Relaxed crystal structures

BaTiO3 (Amm2), relaxed in HSE06:
{"group": "Amm2", "cell": {"a": 3.943, "b": 5.708, "c": 5.749}, "sites": [["Ba", "2a", 0, 0, 0], ["Ti", "2b", 0.5, 0, 0.4835], ["O", "2a", 0, 0, 0.5203], ["O", "4e", 0.5, 0.2417, 0.274]]}
